Relaxed structures from a DFT study of interstitial H in amorphous InGaZnO4 (cooled at 3 K/ps)

They can include metastable forms and reference structures, such as a clean host or a free molecule. Learned potentials proposed many of the starting structures, and made any amorphous part.

A periodic cell (Ga24HIn24O96Zn24, charge +1), relaxed in HSE06:
169
Lattice="12.7998 0 0 0 12.7998 0 0 0 12.7998" pbc="T T T"
In 1.521 2.421 0.063
O 7.053 11.39 0.088
O 4.086 6.433 0.309
O 6.441 8.697 0.366
O 1.642 11.832 0.385
O 9.623 10.398 0.645
In 9.903 6.37 0.764
O 11.522 12.302 0.766
O 4.547 3.517 0.874
O 1.768 4.678 0.88
O 11.322 7.749 0.947
Ga 3.479 8.085 0.948
O 12.521 2.033 1.147
O 1.669 8.165 1.073
O 8.979 4.523 1.175
O 4.592 10.809 1.216
In 3.316 12.533 1.324
Ga 3.596 5.003 1.354
O 5.238 0.581 1.473
Ga 0.245 11.564 1.522
O 12.573 9.824 1.555
Zn 9.515 12.268 1.643
O 11.548 5.008 1.725
O 2.413 1.575 1.774
In 10.719 3.128 1.817
O 6.499 6.207 1.788
Ga 6.258 11.774 1.757
O 9.776 1.341 2.087
Ga 5.211 2.303 2.087
Ga 7.496 4.766 2.233
Ga 0.515 5.099 2.254
Zn 6.783 8.351 2.348
In 10.534 9.207 2.311
O 6.932 2.998 2.434
O 8.851 7.877 2.522
O 4.3 8.211 2.601
O 7.676 12.674 2.625
Ga 0.78 8.634 2.681
In 0.831 1.52 3.119
O 0.644 6.707 3.137
O 6.439 10.358 3.055
O 3.49 5.183 3.157
O 10.048 11.081 3.243
O 0.381 12.142 3.273
H 10.744 5.593 3.386
In 4.234 10.119 3.432
O 0.689 3.727 3.479
O 3.282 11.972 3.472
In 8.424 1.731 3.616
O 4.571 2.561 3.779
O 11.953 8.754 3.858
O 1.976 9.496 3.866
O 10.033 3.26 4.025
O 7.823 5.088 4.019
In 4.59 6.658 4.106
In 8.086 11.283 4.107
Zn 2.672 3.628 4.18
O 10.599 6.053 4.238
Zn 8.306 7.036 4.226
Zn 3.924 0.777 4.417
Zn 6.117 3.747 4.382
Ga 12.141 7.049 4.441
O 6.398 7.733 4.38
In 11.184 12.412 4.389
O 12.081 1.414 4.487
O 2.203 1.715 4.763
Zn 11.939 3.234 4.827
O 9.139 0.155 5.037
In 1.494 11.346 5.019
O 7.261 2.448 5.223
In 9.328 4.568 5.45
O 5.364 5.161 5.444
Zn 1.857 8.367 5.522
O 8.192 9.793 5.451
O 4.671 10.101 5.542
O 5.485 0.042 5.579
O 3.405 7.289 5.758
O 0.417 7.038 5.908
In 6.328 8.992 6.048
O 12.225 11.565 5.972
O 2.22 4.19 6.082
O 12.026 4.487 6.226
O 8.552 6.442 6.228
Ga 6.002 1.638 6.349
O 2.787 12.397 6.396
Ga 0.866 5.341 6.469
Zn 4.112 4.286 6.64
O 1.415 9.886 6.62
Ga 4.46 11.638 6.566
Zn 6.667 5.916 6.679
In 2.312 1.709 6.85
O 4.386 2.397 6.805
Zn 8.7 0.516 6.864
Zn 12.239 9.789 7.044
Ga 8.992 9.989 7.106
O 10.452 8.961 7.247
O 9.514 4.028 7.5
Ga 3.874 7.268 7.509
O 5.704 7.529 7.459
Zn 9.748 7.187 7.61
Zn 12.043 12.676 7.601
O 7.223 1.468 7.691
O 0.527 1.231 7.836
O 8.609 11.604 7.815
O 7.433 9.336 7.918
O 10.192 0.961 8.15
Zn 11.565 4.749 8.098
O 3.857 5.51 8.15
O 6.461 4.897 8.331
O 0.73 5.567 8.338
O 4.979 11.141 8.275
Zn 1.908 9.864 8.561
Ga 9.895 2.642 8.694
Zn 8.255 4.864 8.846
O 3.124 8.28 8.828
O 11.415 11.323 8.848
O 2.354 2.793 8.92
O 10.972 6.378 8.899
O 0.118 9.037 8.851
Zn 6.844 10.996 8.98
Zn 2.246 4.753 9.085
O 8.497 6.81 9.288
In 6.757 7.965 9.33
O 4.634 0.834 9.384
O 11.481 3.262 9.431
Zn 12.795 7.165 9.383
In 6.66 1.814 9.591
Ga 5.086 5.131 9.574
In 9.603 12.202 9.604
In 0.465 2.138 9.682
Ga 4.062 11.909 9.723
O 2.319 11.363 9.795
O 8.513 3.094 9.879
Ga 11.553 9.772 9.906
Ga 3.642 2.181 10.097
O 5.112 3.351 10.142
O 7.465 12.548 10.069
O 5.475 6.768 10.486
Ga 9.922 6.886 10.549
O 6.651 9.615 10.639
O 3.211 5.335 10.662
In 3.305 7.454 10.737
O 9.746 10.296 10.702
O 11.319 8.087 10.829
O 1.157 7.175 11.174
O 0.223 0.91 11.339
O 0.653 3.715 11.299
Zn 11.575 4.042 11.325
Zn 1.146 11.863 11.28
O 4.931 11.682 11.353
O 10.267 0.044 11.47
O 12.428 10.437 11.517
O 10.179 5.319 11.559
O 3.03 1.72 11.699
O 6.688 1.696 11.746
Ga 6.529 12.662 11.682
Zn 1.585 5.371 11.823
In 8.681 3.683 11.941
O 6.9 4.689 11.938
O 8.648 7.398 12.042
Zn 5.555 3.271 12.099
O 3.819 8.928 12.1
In 8.232 9.49 12.118
Ga 10.771 11.165 12.168
Ga 5.309 10.055 12.303
O 10.497 2.715 12.381
Ga 11.502 1.092 12.487
In 6.34 6.625 12.543
In 0.008 8.465 12.485

A periodic cell (Ga24HIn24O96Zn24, charge +1), relaxed in r2SCAN:
169
Lattice="12.7998 0 0 0 12.7998 0 0 0 12.7998" pbc="T T T"
In 1.579 2.376 0.068
O 7.038 11.35 0.073
O 4.1 6.422 0.257
O 6.386 8.706 0.274
O 1.662 11.855 0.373
O 9.625 10.408 0.605
O 11.523 12.283 0.733
O 1.89 4.618 0.822
In 9.817 6.443 0.792
O 4.651 3.514 0.906
O 11.354 7.702 1.001
Ga 3.442 8.028 0.963
O 12.579 1.967 1.156
O 9.075 4.524 1.209
O 11.796 4.818 1.165
O 1.638 8.025 1.161
Ga 3.683 4.988 1.343
O 4.563 10.839 1.256
In 3.317 12.578 1.353
O 5.259 0.58 1.511
O 12.605 9.812 1.518
Ga 0.258 11.563 1.498
Zn 9.564 12.256 1.65
O 6.508 6.156 1.729
Ga 6.297 11.809 1.749
O 2.478 1.626 1.836
In 10.766 3.102 1.887
Ga 5.324 2.304 2.122
Ga 0.568 5.009 2.102
Ga 7.533 4.724 2.2
O 7.086 2.911 2.348
O 8.807 7.886 2.335
Zn 6.762 8.33 2.284
In 10.521 9.219 2.274
O 10.095 1.179 2.452
O 7.749 12.725 2.544
O 4.354 8.216 2.566
Ga 0.716 8.603 2.733
O 6.463 10.383 3.012
O 3.426 5.241 3.129
O 0.479 6.609 3.07
In 0.861 1.54 3.155
O 10.053 11.072 3.241
O 0.374 12.191 3.23
O 0.655 3.727 3.424
H 12.376 6.563 3.425
In 4.251 10.123 3.445
O 3.269 11.989 3.521
In 8.479 1.775 3.678
O 4.66 2.628 3.793
O 11.951 8.846 3.844
O 1.978 9.488 3.842
O 10.125 3.361 3.99
O 7.829 5.042 3.992
In 4.598 6.677 4.089
Zn 8.393 6.992 4.125
In 8.082 11.326 4.074
Zn 2.654 3.701 4.187
O 6.476 7.697 4.277
In 11.167 12.548 4.284
Zn 3.957 0.837 4.399
Zn 6.203 3.826 4.437
O 10.333 6.558 4.529
O 12.235 1.44 4.701
O 2.271 1.794 4.8
Zn 11.991 3.27 4.86
In 1.499 11.383 4.991
O 9.122 0.148 5.076
O 7.249 2.443 5.241
Ga 11.438 7.794 5.255
In 9.541 4.767 5.438
O 5.276 5.177 5.442
O 8.247 9.812 5.39
O 5.502 0.051 5.526
Zn 1.812 8.39 5.509
O 4.821 10.055 5.524
O 3.4 7.359 5.726
O 0.293 7.217 5.9
O 12.238 11.627 5.89
O 2.099 4.379 6.006
In 6.494 8.869 5.999
O 11.867 4.614 6.184
Ga 5.966 1.657 6.333
O 8.356 6.315 6.326
Ga 0.708 5.496 6.393
O 2.851 12.365 6.41
Ga 4.535 11.597 6.518
Zn 3.978 4.296 6.594
O 1.479 9.94 6.623
Zn 6.564 5.811 6.726
O 10.717 8.868 6.665
O 4.353 2.427 6.815
Zn 8.608 0.413 6.881
In 2.326 1.61 6.906
Ga 9.212 9.919 6.965
Zn 12.345 9.968 7.117
O 9.504 3.956 7.477
Ga 3.87 7.319 7.48
O 5.711 7.589 7.475
Zn 11.968 12.73 7.492
O 7.154 1.352 7.686
Zn 9.42 7.165 7.683
O 8.067 8.727 7.785
O 8.517 11.407 7.791
O 0.539 1.148 7.902
O 10.168 0.861 8.098
Zn 11.465 4.795 8.148
O 3.826 5.549 8.097
O 5.067 11.087 8.236
O 6.36 4.759 8.331
O 0.644 5.591 8.304
Zn 1.945 9.861 8.558
O 11.305 11.123 8.61
Ga 9.927 2.575 8.657
Zn 8.184 4.693 8.771
O 10.888 6.528 8.787
O 3.133 8.299 8.83
O 2.338 2.804 8.931
O 0.153 9.029 8.861
Zn 2.196 4.777 8.982
Zn 6.892 10.977 8.969
O 4.602 0.797 9.341
In 6.834 7.874 9.3
O 11.454 3.269 9.388
Zn 12.781 7.162 9.363
O 8.404 6.51 9.458
In 6.642 1.806 9.586
Ga 5.005 5.088 9.571
In 9.596 12.13 9.557
In 0.401 2.205 9.693
Ga 4.096 11.856 9.671
O 2.349 11.337 9.784
O 8.518 2.969 9.859
Ga 11.577 9.727 9.919
Ga 3.616 2.138 10.107
O 7.502 12.532 10.051
O 5.084 3.309 10.179
O 6.82 9.606 10.417
O 5.458 6.746 10.466
Ga 9.93 6.817 10.533
O 3.203 5.304 10.58
In 3.326 7.448 10.734
O 9.795 10.267 10.679
O 11.344 8.033 10.847
O 1.182 7.147 11.173
O 0.286 0.901 11.334
O 0.659 3.69 11.342
O 4.961 11.595 11.306
Zn 1.197 11.871 11.263
O 10.359 0.027 11.37
O 12.464 10.435 11.48
O 10.219 5.301 11.575
Ga 6.54 12.612 11.649
O 3.114 1.643 11.747
O 6.661 1.63 11.744
Zn 1.635 5.337 11.785
In 8.769 3.687 11.882
O 6.952 4.63 11.939
Zn 11.74 4.201 11.984
O 8.628 7.408 12.021
Zn 5.596 3.221 12.108
O 3.717 8.949 12.136
In 8.21 9.503 12.075
Ga 10.799 11.157 12.138
Ga 5.19 10.071 12.416
Ga 11.559 1.072 12.457
O 10.486 2.638 12.493
In 6.378 6.588 12.478
In 0.026 8.417 12.503

A periodic cell (Ga24HIn24O96Zn24, charge +1), relaxed in HSE06:
169
Lattice="12.7998 0 0 0 12.7998 0 0 0 12.7998" pbc="T T T"
In 1.565 2.368 0.072
O 7.037 11.357 0.08
O 4.105 6.413 0.278
O 6.392 8.712 0.256
O 1.661 11.86 0.393
O 9.62 10.408 0.599
O 11.519 12.29 0.738
O 1.895 4.612 0.832
In 9.792 6.472 0.785
O 4.656 3.508 0.905
O 11.341 7.709 0.982
Ga 3.434 8.011 0.974
O 12.567 1.973 1.148
O 9.083 4.549 1.202
O 11.8 4.805 1.181
O 1.633 8.046 1.161
Ga 3.685 4.975 1.349
O 4.557 10.845 1.261
In 3.302 12.568 1.392
O 5.237 0.575 1.547
O 12.597 9.815 1.52
Ga 0.249 11.564 1.503
Zn 9.559 12.277 1.647
O 6.552 6.18 1.703
Ga 6.292 11.815 1.75
O 2.45 1.609 1.836
In 10.745 3.115 1.875
Ga 5.31 2.304 2.13
Ga 0.571 4.995 2.107
Ga 7.542 4.731 2.192
O 8.822 7.897 2.339
Zn 6.773 8.325 2.275
In 10.524 9.229 2.256
O 10.024 1.232 2.389
O 7.06 2.933 2.374
O 4.334 8.219 2.58
O 7.736 12.722 2.559
Ga 0.71 8.61 2.731
O 0.464 6.607 3.047
O 6.461 10.384 3.005
O 3.446 5.244 3.129
In 0.845 1.532 3.153
O 10.057 11.083 3.235
O 0.376 12.179 3.238
O 0.665 3.717 3.423
H 12.354 6.577 3.373
In 4.266 10.121 3.447
O 3.271 11.968 3.531
In 8.474 1.777 3.681
O 4.631 2.623 3.792
O 11.932 8.828 3.823
O 1.958 9.486 3.85
O 10.112 3.371 3.987
O 7.829 5.043 3.981
In 4.583 6.682 4.105
Zn 8.392 6.978 4.116
In 8.088 11.327 4.059
Zn 2.647 3.69 4.187
O 6.468 7.687 4.282
In 11.173 12.513 4.313
Zn 3.938 0.834 4.412
Zn 6.2 3.818 4.423
O 12.181 1.44 4.634
O 10.32 6.558 4.562
O 2.239 1.775 4.815
Zn 11.982 3.275 4.838
In 1.501 11.369 4.995
O 9.126 0.142 5.071
O 7.233 2.426 5.231
Ga 11.441 7.794 5.249
In 9.538 4.761 5.436
O 5.272 5.17 5.432
O 8.213 9.839 5.392
O 5.484 0.056 5.535
Zn 1.808 8.389 5.515
O 4.832 10.059 5.517
O 3.412 7.379 5.737
O 0.289 7.212 5.886
O 12.255 11.645 5.904
O 2.11 4.407 5.99
In 6.484 8.864 5.988
O 11.88 4.602 6.182
Ga 5.96 1.651 6.339
O 8.354 6.269 6.344
Ga 0.707 5.496 6.387
O 2.849 12.352 6.405
Ga 4.534 11.593 6.515
Zn 3.978 4.292 6.595
O 10.719 8.89 6.643
O 1.473 9.941 6.627
Zn 6.548 5.811 6.721
O 4.341 2.416 6.809
Zn 8.614 0.403 6.889
In 2.331 1.588 6.91
Ga 9.197 9.904 6.948
Zn 12.34 9.976 7.133
O 9.517 3.939 7.473
Ga 3.878 7.318 7.489
O 5.713 7.6 7.475
Zn 11.984 12.738 7.524
O 7.148 1.353 7.69
Zn 9.417 7.152 7.679
O 8.065 8.703 7.753
O 8.547 11.392 7.798
O 0.56 1.157 7.917
O 10.162 0.859 8.115
Zn 11.476 4.789 8.142
O 3.836 5.551 8.096
O 5.073 11.101 8.231
O 6.362 4.78 8.341
O 0.653 5.6 8.295
Zn 1.947 9.859 8.565
O 11.341 11.144 8.643
Ga 9.935 2.575 8.667
Zn 8.189 4.69 8.745
O 10.889 6.522 8.783
O 3.143 8.297 8.836
O 2.344 2.808 8.94
O 0.155 9.034 8.87
Zn 2.205 4.78 8.972
Zn 6.904 10.977 8.964
In 6.849 7.859 9.288
O 4.609 0.797 9.369
O 11.473 3.255 9.37
Zn 12.779 7.165 9.361
O 8.415 6.509 9.461
In 6.65 1.797 9.592
Ga 5.008 5.095 9.575
In 9.613 12.122 9.564
In 0.417 2.211 9.705
Ga 4.103 11.854 9.671
O 2.361 11.338 9.793
O 8.521 2.975 9.861
Ga 11.595 9.736 9.937
O 7.521 12.526 10.046
Ga 3.625 2.148 10.114
O 5.09 3.317 10.181
O 6.879 9.587 10.381
O 5.468 6.752 10.468
Ga 9.942 6.821 10.526
O 3.21 5.33 10.572
In 3.324 7.457 10.733
O 9.814 10.27 10.684
O 11.353 8.033 10.839
O 1.191 7.151 11.19
O 0.27 0.905 11.329
O 4.987 11.55 11.284
Zn 1.204 11.879 11.277
O 10.356 0.022 11.379
O 0.663 3.696 11.351
O 12.468 10.429 11.503
O 10.233 5.317 11.577
Ga 6.546 12.588 11.631
O 6.632 1.601 11.725
O 3.08 1.657 11.734
Zn 1.659 5.333 11.79
In 8.794 3.727 11.862
Zn 11.748 4.203 12.013
O 6.97 4.631 11.958
O 8.632 7.419 12.016
Zn 5.62 3.218 12.111
O 3.725 8.927 12.15
In 8.214 9.507 12.061
Ga 10.802 11.159 12.146
Ga 5.177 10.065 12.44
Ga 11.549 1.079 12.456
O 10.481 2.651 12.475
In 6.377 6.592 12.469
In 0.025 8.409 12.505

A periodic cell (Ga24HIn24O96Zn24, charge +1), relaxed in r2SCAN:
169
Lattice="12.7998 0 0 0 12.7998 0 0 0 12.7998" pbc="T T T"
In 1.551 2.414 0.069
H 10.302 7.706 0.087
O 7.072 11.404 0.084
O 4.079 6.439 0.264
O 6.403 8.716 0.388
O 1.619 11.725 0.365
O 9.6 10.375 0.633
O 11.503 12.25 0.738
O 11.002 7.656 0.772
O 4.548 3.49 0.864
O 1.827 4.631 0.858
Ga 3.451 8.06 0.932
O 1.622 8.106 1.068
O 12.566 1.936 1.158
O 4.571 10.784 1.199
In 3.304 12.514 1.239
O 9.065 4.521 1.297
Ga 3.647 5.007 1.325
O 5.225 0.558 1.456
O 11.749 4.868 1.54
O 12.479 9.714 1.488
Ga 0.207 11.481 1.487
Zn 9.436 12.233 1.615
Ga 6.237 11.753 1.743
O 2.46 1.558 1.776
In 10.784 3.034 1.822
O 6.478 6.209 1.773
In 10.161 6.16 2.042
Ga 5.21 2.276 2.082
O 9.889 1.216 2.203
Ga 7.456 4.739 2.192
Ga 0.63 5.037 2.274
O 6.947 2.958 2.381
Zn 6.647 8.319 2.36
In 10.459 9.292 2.354
O 8.864 7.866 2.632
O 4.276 8.189 2.587
O 7.641 12.684 2.611
Ga 0.75 8.587 2.691
In 0.862 1.455 3.113
O 3.442 5.179 3.135
O 0.541 6.675 3.102
O 6.398 10.353 3.059
O 0.32 12.081 3.231
O 9.963 11.101 3.263
In 4.186 10.11 3.422
O 0.741 3.672 3.495
O 3.231 11.965 3.455
In 8.424 1.746 3.604
O 4.59 2.568 3.782
O 11.912 8.714 3.811
O 1.94 9.468 3.851
O 10.076 3.237 3.995
O 7.819 5.08 3.992
In 4.548 6.633 4.12
Zn 2.717 3.573 4.176
O 10.499 6.131 4.159
In 7.992 11.325 4.158
Zn 8.231 7.07 4.338
In 11.136 12.462 4.346
Zn 3.949 0.748 4.377
Zn 6.151 3.767 4.397
O 6.341 7.744 4.37
Ga 12.056 7.003 4.476
O 12.165 1.391 4.563
O 2.242 1.664 4.748
Zn 11.976 3.216 4.825
O 9.111 0.174 5.042
In 1.454 11.351 5.014
O 7.233 2.415 5.204
In 9.45 4.647 5.395
O 8.151 9.765 5.439
O 5.35 5.152 5.459
Zn 1.833 8.365 5.533
O 4.607 10.065 5.544
O 5.484 12.794 5.555
O 3.357 7.253 5.769
O 0.404 7.035 5.89
O 12.182 11.555 5.933
O 2.199 4.148 6.072
In 6.282 8.978 6.081
O 11.967 4.549 6.16
O 8.504 6.444 6.243
Ga 5.987 1.607 6.335
Ga 0.859 5.33 6.444
O 2.757 12.369 6.423
Zn 4.098 4.254 6.638
O 1.383 9.88 6.62
Ga 4.426 11.614 6.562
Zn 6.66 5.86 6.726
In 2.307 1.682 6.849
O 4.378 2.372 6.794
Zn 8.694 0.551 6.856
Zn 12.211 9.809 7.047
Ga 8.975 9.99 7.089
O 10.441 8.964 7.216
O 9.531 4.033 7.48
Ga 3.852 7.237 7.52
O 5.689 7.489 7.476
Zn 9.738 7.191 7.589
Zn 12.011 12.674 7.556
O 7.203 1.446 7.682
O 0.496 1.223 7.798
O 8.581 11.615 7.773
O 7.424 9.337 7.937
O 10.198 0.96 8.129
Zn 11.532 4.77 8.088
O 3.842 5.471 8.148
O 6.446 4.8 8.341
O 0.727 5.529 8.313
O 4.953 11.099 8.265
Zn 1.892 9.843 8.557
Ga 9.909 2.647 8.693
Zn 8.26 4.827 8.841
O 3.091 8.248 8.834
O 11.398 11.297 8.801
O 2.362 2.75 8.931
O 11.003 6.44 8.855
O 0.106 9.014 8.852
Zn 6.815 11.001 8.952
Zn 2.227 4.706 9.084
O 8.49 6.765 9.199
Zn 0.012 7.139 9.346
O 4.634 0.808 9.357
O 11.503 3.266 9.409
In 6.774 7.948 9.355
In 6.675 1.826 9.594
Ga 5.068 5.088 9.577
In 9.581 12.208 9.572
In 0.45 2.105 9.664
Ga 4.045 11.892 9.713
O 2.301 11.339 9.778
O 8.517 3.061 9.883
Ga 11.522 9.75 9.881
Ga 3.643 2.131 10.124
O 7.44 12.518 10.058
O 5.101 3.323 10.185
O 5.483 6.724 10.488
Ga 9.874 6.866 10.545
O 6.53 9.634 10.628
O 3.198 5.282 10.657
In 3.326 7.402 10.749
O 9.716 10.304 10.669
O 11.277 8.092 10.875
O 1.136 7.132 11.152
O 0.22 0.861 11.319
O 0.671 3.675 11.298
Zn 11.618 4.082 11.338
O 10.149 5.235 11.336
Zn 1.134 11.844 11.253
O 4.872 11.692 11.379
O 10.244 0.044 11.453
O 12.411 10.428 11.484
O 3.02 1.59 11.708
O 6.665 1.665 11.748
Ga 6.493 12.649 11.671
Zn 1.574 5.343 11.823
O 8.527 7.491 11.835
In 8.777 3.777 11.961
O 6.94 4.656 12.032
Zn 5.602 3.249 12.123
O 3.734 8.938 12.09
In 8.161 9.547 12.071
Ga 10.745 11.156 12.136
Ga 5.245 10.028 12.271
O 10.541 2.698 12.415
In 0.016 8.454 12.43
Ga 11.514 1.056 12.466
In 6.501 6.656 12.502

A periodic cell (Ga24HIn24O96Zn24, charge +1), relaxed in HSE06:
169
Lattice="12.7998 0 0 0 12.7998 0 0 0 12.7998" pbc="T T T"
In 1.536 2.41 0.071
H 10.328 7.697 0.085
O 7.065 11.406 0.086
O 4.055 6.432 0.279
O 6.414 8.718 0.373
O 1.613 11.738 0.389
O 9.598 10.372 0.633
O 11.494 12.261 0.749
O 11.016 7.645 0.773
O 4.55 3.488 0.864
O 1.826 4.619 0.866
Ga 3.45 8.054 0.938
O 12.55 1.944 1.148
O 1.624 8.144 1.068
O 4.57 10.786 1.2
O 9.07 4.54 1.294
Ga 3.644 4.999 1.332
In 3.29 12.495 1.291
O 5.204 0.553 1.491
O 12.471 9.719 1.489
Ga 0.195 11.484 1.496
O 11.739 4.858 1.559
Zn 9.438 12.253 1.617
O 6.514 6.229 1.744
Ga 6.231 11.755 1.743
O 2.428 1.537 1.771
In 10.768 3.039 1.807
O 9.787 1.281 2.115
Ga 5.195 2.277 2.088
In 10.169 6.162 2.05
Ga 7.464 4.749 2.186
Ga 0.624 5.026 2.271
In 10.462 9.294 2.347
O 6.916 2.986 2.411
Zn 6.617 8.312 2.351
O 8.899 7.861 2.642
O 4.275 8.194 2.595
O 7.634 12.674 2.624
Ga 0.748 8.594 2.689
In 0.848 1.448 3.11
O 3.462 5.184 3.137
O 0.544 6.674 3.076
O 6.395 10.352 3.055
O 0.327 12.067 3.245
O 9.976 11.106 3.257
In 4.2 10.106 3.431
O 0.742 3.666 3.49
O 3.236 11.943 3.465
In 8.419 1.744 3.608
O 4.557 2.558 3.779
O 11.909 8.7 3.793
O 1.932 9.464 3.86
O 10.051 3.237 3.998
O 7.823 5.086 3.985
In 4.535 6.635 4.139
In 8.004 11.317 4.139
Zn 2.705 3.565 4.178
O 10.524 6.105 4.155
Zn 8.219 7.063 4.328
Zn 3.925 0.744 4.393
Zn 6.144 3.753 4.383
O 6.33 7.738 4.376
In 11.143 12.427 4.378
O 12.099 1.394 4.473
Ga 12.069 6.994 4.453
O 2.203 1.647 4.762
Zn 11.96 3.217 4.803
O 9.115 0.163 5.039
In 1.454 11.331 5.021
O 7.213 2.391 5.194
In 9.447 4.652 5.385
O 5.352 5.144 5.45
O 8.128 9.791 5.443
Zn 1.825 8.358 5.539
O 4.623 10.068 5.543
O 5.461 12.797 5.565
O 3.372 7.274 5.782
O 0.412 7.011 5.863
O 12.199 11.573 5.952
O 2.209 4.159 6.064
In 6.281 8.976 6.076
O 11.984 4.521 6.167
O 8.513 6.433 6.236
Ga 5.976 1.6 6.34
Ga 0.858 5.317 6.441
O 2.753 12.355 6.411
Zn 4.1 4.25 6.638
O 1.374 9.873 6.627
Ga 4.423 11.609 6.562
Zn 6.655 5.864 6.716
O 4.363 2.361 6.788
Zn 8.687 0.54 6.863
In 2.308 1.664 6.851
Zn 12.203 9.819 7.073
Ga 8.961 9.993 7.085
O 10.427 8.973 7.187
O 9.54 4.026 7.472
Ga 3.865 7.239 7.53
O 5.696 7.498 7.475
Zn 9.742 7.2 7.583
Zn 12.016 12.682 7.588
O 7.19 1.448 7.686
O 0.522 1.213 7.826
O 8.59 11.609 7.788
O 7.414 9.335 7.925
O 10.189 0.958 8.142
Zn 11.539 4.77 8.085
O 3.86 5.475 8.145
O 6.458 4.823 8.344
O 0.736 5.538 8.306
O 4.948 11.117 8.266
Zn 1.895 9.837 8.568
Ga 9.914 2.649 8.694
Zn 8.272 4.829 8.827
O 11.006 6.443 8.849
O 3.103 8.243 8.846
O 11.396 11.289 8.811
O 2.368 2.76 8.928
O 0.102 9.02 8.867
Zn 6.812 10.995 8.958
Zn 2.24 4.716 9.069
O 8.499 6.778 9.196
In 6.786 7.947 9.349
O 4.636 0.815 9.379
O 11.518 3.254 9.394
Zn 0.013 7.141 9.353
In 6.681 1.82 9.599
Ga 5.081 5.099 9.575
In 9.586 12.2 9.579
In 0.473 2.116 9.677
Ga 4.044 11.899 9.716
O 2.305 11.342 9.789
O 8.521 3.063 9.881
Ga 11.53 9.755 9.905
Ga 3.65 2.151 10.122
O 7.452 12.517 10.057
O 5.11 3.336 10.182
O 5.503 6.728 10.491
Ga 9.881 6.873 10.537
O 3.205 5.306 10.644
O 6.559 9.624 10.619
O 9.726 10.306 10.682
In 3.334 7.407 10.755
O 11.283 8.092 10.88
O 1.144 7.138 11.169
O 0.207 0.867 11.312
O 0.675 3.681 11.3
Zn 11.615 4.067 11.318
O 10.154 5.238 11.313
Zn 1.142 11.853 11.271
O 4.89 11.668 11.362
O 10.251 0.035 11.453
O 12.411 10.425 11.505
O 2.986 1.623 11.686
O 6.641 1.648 11.734
Ga 6.495 12.636 11.659
Zn 1.597 5.34 11.826
O 8.534 7.5 11.826
In 8.793 3.799 11.951
O 6.96 4.656 12.049
Zn 5.617 3.255 12.124
O 3.754 8.923 12.096
In 8.169 9.549 12.068
Ga 10.745 11.157 12.149
Ga 5.252 10.026 12.28
O 10.537 2.705 12.395
In 0.02 8.453 12.435
Ga 11.507 1.061 12.461
In 6.542 6.664 12.486
